Relaxed structures: Sr6AsP2At3

A uniaxial stress strained Sr6AsP2At3 along [100]. Positive strain is tensile. Indices refer to the conventional cell of the ordered crystal (C2/m). On the hexagonal axes of the simpler crystal in which As and P aren't told apart, [100] is of the type <10-10>. The atoms and the rest of the lattice relaxed, so that the only stress is the imposed one.

Sr6AsP2At3 (C2/m), relaxed in r2SCAN (VASP):
{"group": "C2/m", "cell": {"a": 7.948, "b": 13.766, "c": 16.253, "beta": 99.38}, "sites": [["As", "4g", 0, 0.3333, 0], ["At", "4i", 0.2499, 0.5, 0.2513], ["At", "8j", 0.2493, 0.3331, 0.7487], ["P", "2a", 0, 0, 0], ["P", "2d", 0, 0.5, 0.5], ["P", "4h", 0, 0.1667, 0.5], ["Sr", "4i", 0.1353, 0, 0.4061], ["Sr", "4i", 0.1392, 0.5, 0.9036], ["Sr", "8j", 0.1322, 0.1643, 0.9036], ["Sr", "8j", 0.1354, 0.3333, 0.4062]]}

Sr6AsP2At3 (C2/m), relaxed in PBEsol (VASP):
{"group": "C2/m", "cell": {"a": 7.836, "b": 13.572, "c": 16.026, "beta": 99.38}, "sites": [["As", "4g", 0, 0.3333, 0], ["At", "4i", 0.2495, 0.5, 0.2513], ["At", "8j", 0.2491, 0.3329, 0.7487], ["P", "2a", 0, 0, 0], ["P", "2d", 0, 0.5, 0.5], ["P", "4h", 0, 0.1666, 0.5], ["Sr", "4i", 0.135, 0, 0.4052], ["Sr", "4i", 0.1392, 0.5, 0.9026], ["Sr", "8j", 0.1317, 0.1642, 0.9026], ["Sr", "8j", 0.1351, 0.3333, 0.4054]]}

Sr6AsP2At3 (C2/m), -2% uniaxial strain along [100], relaxed in r2SCAN (VASP):
{"group": "C2/m", "cell": {"a": 7.788, "b": 13.821, "c": 16.329, "beta": 98.77}, "sites": [["As", "4g", 0, 0.3333, 0], ["At", "4i", 0.25, 0.5, 0.2512], ["At", "8j", 0.2491, 0.3331, 0.7487], ["P", "2a", 0, 0, 0], ["P", "2d", 0, 0.5, 0.5], ["P", "4h", 0, 0.1666, 0.5], ["Sr", "4i", 0.1352, 0, 0.406], ["Sr", "4i", 0.1387, 0.5, 0.9036], ["Sr", "8j", 0.1317, 0.1643, 0.9035], ["Sr", "8j", 0.1353, 0.3333, 0.4061]]}

Sr6AsP2At3 (C2/m), -2% uniaxial strain along [100], relaxed in PBEsol (VASP):
{"group": "C2/m", "cell": {"a": 7.68, "b": 13.639, "c": 16.096, "beta": 98.68}, "sites": [["As", "4g", 0, 0.3333, 0], ["At", "4i", 0.2496, 0.5, 0.2513], ["At", "8j", 0.2489, 0.3329, 0.7487], ["P", "2a", 0, 0, 0], ["P", "2d", 0, 0.5, 0.5], ["P", "4h", 0, 0.1666, 0.5], ["Sr", "4i", 0.1349, 0, 0.4051], ["Sr", "4i", 0.1387, 0.5, 0.9026], ["Sr", "8j", 0.1312, 0.1641, 0.9025], ["Sr", "8j", 0.135, 0.3333, 0.4053]]}

Sr6AsP2At3 (C2/m), -1% uniaxial strain along [100], relaxed in r2SCAN (VASP):
{"group": "C2/m", "cell": {"a": 7.867, "b": 13.787, "c": 16.297, "beta": 99.1}, "sites": [["As", "4g", 0, 0.3333, 0], ["At", "4i", 0.2499, 0.5, 0.2512], ["At", "8j", 0.2492, 0.3331, 0.7487], ["P", "2a", 0, 0, 0], ["P", "2d", 0, 0.5, 0.5], ["P", "4h", 0, 0.1667, 0.5], ["Sr", "4i", 0.1353, 0, 0.406], ["Sr", "4i", 0.139, 0.5, 0.9036], ["Sr", "8j", 0.132, 0.1643, 0.9036], ["Sr", "8j", 0.1353, 0.3333, 0.4062]]}

Sr6AsP2At3 (C2/m), -1% uniaxial strain along [100], relaxed in PBEsol (VASP):
{"group": "C2/m", "cell": {"a": 7.758, "b": 13.604, "c": 16.061, "beta": 99.04}, "sites": [["As", "4g", 0, 0.3333, 0], ["At", "4i", 0.2496, 0.5, 0.2513], ["At", "8j", 0.249, 0.3329, 0.7487], ["P", "2a", 0, 0, 0], ["P", "2d", 0, 0.5, 0.5], ["P", "4h", 0, 0.1666, 0.5], ["Sr", "4i", 0.135, 0, 0.4052], ["Sr", "4i", 0.139, 0.5, 0.9026], ["Sr", "8j", 0.1314, 0.1642, 0.9026], ["Sr", "8j", 0.1351, 0.3333, 0.4054]]}

Sr6AsP2At3 (C2/m), +1% uniaxial strain along [100], relaxed in r2SCAN (VASP):
{"group": "C2/m", "cell": {"a": 8.026, "b": 13.737, "c": 16.219, "beta": 99.65}, "sites": [["As", "4g", 0, 0.3333, 0], ["At", "4i", 0.2498, 0.5, 0.2513], ["At", "8j", 0.2494, 0.3331, 0.7488], ["P", "2a", 0, 0, 0], ["P", "2d", 0, 0.5, 0.5], ["P", "4h", 0, 0.1667, 0.5], ["Sr", "4i", 0.1353, 0, 0.4061], ["Sr", "4i", 0.1394, 0.5, 0.9037], ["Sr", "8j", 0.1324, 0.1643, 0.9037], ["Sr", "8j", 0.1354, 0.3333, 0.4063]]}

Sr6AsP2At3 (C2/m), +1% uniaxial strain along [100], relaxed in PBEsol (VASP):
{"group": "C2/m", "cell": {"a": 7.915, "b": 13.543, "c": 15.989, "beta": 99.69}, "sites": [["As", "4g", 0, 0.3334, 0], ["At", "4i", 0.2495, 0.5, 0.2513], ["At", "8j", 0.2492, 0.3329, 0.7487], ["P", "2a", 0, 0, 0], ["P", "2d", 0, 0.5, 0.5], ["P", "4h", 0, 0.1666, 0.5], ["Sr", "4i", 0.135, 0, 0.4053], ["Sr", "4i", 0.1394, 0.5, 0.9027], ["Sr", "8j", 0.1319, 0.1642, 0.9027], ["Sr", "8j", 0.1351, 0.3333, 0.4055]]}

Sr6AsP2At3 (C2/m), +2% uniaxial strain along [100], relaxed in r2SCAN (VASP):
{"group": "C2/m", "cell": {"a": 8.106, "b": 13.712, "c": 16.183, "beta": 99.89}, "sites": [["As", "4g", 0, 0.3334, 0], ["At", "4i", 0.2498, 0.5, 0.2513], ["At", "8j", 0.2495, 0.3331, 0.7488], ["P", "2a", 0, 0, 0], ["P", "2d", 0, 0.5, 0.5], ["P", "4h", 0, "1/6", 0.5], ["Sr", "4i", 0.1352, 0, 0.4062], ["Sr", "4i", 0.1395, 0.5, 0.9037], ["Sr", "8j", 0.1325, 0.1644, 0.9038], ["Sr", "8j", 0.1353, 0.3333, 0.4063]]}

Sr6AsP2At3 (C2/m), +2% uniaxial strain along [100], relaxed in PBEsol (VASP):
{"group": "C2/m", "cell": {"a": 7.993, "b": 13.518, "c": 15.95, "beta": 99.98}, "sites": [["As", "4g", 0, 0.3334, 0], ["At", "4i", 0.2495, 0.5, 0.2513], ["At", "8j", 0.2493, 0.3329, 0.7487], ["P", "2a", 0, 0, 0], ["P", "2d", 0, 0.5, 0.5], ["P", "4h", 0, 0.1666, 0.5], ["Sr", "4i", 0.135, 0, 0.4053], ["Sr", "4i", 0.1395, 0.5, 0.9027], ["Sr", "8j", 0.132, 0.1642, 0.9027], ["Sr", "8j", 0.1351, 0.3334, 0.4055]]}

Sr6AsP2At3 (C2/m), +2% uniaxial strain along [100], other dimensions held, relaxed in r2SCAN (VASP):
{"group": "C2/m", "cell": {"a": 8.106, "b": 13.764, "c": 16.264, "beta": 99.56}, "sites": [["As", "4g", 0, 0.3334, 0], ["At", "4i", 0.25, 0.5, 0.2513], ["At", "8j", 0.2495, 0.3331, 0.7487], ["P", "2a", 0, 0, 0], ["P", "2d", 0, 0.5, 0.5], ["P", "4h", 0, 0.1667, 0.5], ["Sr", "4i", 0.136, 0, 0.4065], ["Sr", "4i", 0.1403, 0.5, 0.9041], ["Sr", "8j", 0.1332, 0.1643, 0.9041], ["Sr", "8j", 0.136, 0.3333, 0.4066]]}

Sr6AsP2At3 (C2/m), +2% uniaxial strain along [100], other dimensions held, relaxed in PBEsol (VASP):
{"group": "C2/m", "cell": {"a": 7.993, "b": 13.572, "c": 16.034, "beta": 99.57}, "sites": [["As", "4g", 0, 0.3334, 0], ["At", "4i", 0.2496, 0.5, 0.2513], ["At", "8j", 0.2493, 0.3329, 0.7487], ["P", "2a", 0, 0, 0], ["P", "2d", 0, 0.5, 0.5], ["P", "4h", 0, 0.1666, 0.5], ["Sr", "4i", 0.1357, 0, 0.4057], ["Sr", "4i", 0.1402, 0.5, 0.9031], ["Sr", "8j", 0.1327, 0.1642, 0.9031], ["Sr", "8j", 0.1358, 0.3333, 0.4059]]}
